Relaxed crystal structures

BP (P63/mmc), relaxed in r2SCAN:
{"group": "P6_3/mmc", "cell": {"a": 3.204, "c": 8.453}, "sites": [["B", "2c", "1/3", "2/3", 0.25], ["P", "2d", "1/3", "2/3", 0.75]]}

BP (P-6m2), relaxed in r2SCAN:
{"group": "P-6m2", "cell": {"a": 3.204, "c": 7.795}, "sites": [["B", "1a", 0, 0, 0], ["P", "1c", "1/3", "2/3", 0], ["P", "1b", 0, 0, 0.5], ["B", "1f", "2/3", "1/3", 0.5]]}

BP3 (R-3m), relaxed in r2SCAN:
{"group": "R-3m", "cell": {"a": 6.5, "c": 11.702}, "sites": [["B", "6c", 0, 0, 0.3459], ["P", "18h", 0.4973, 0.5027, 0.2852]]}
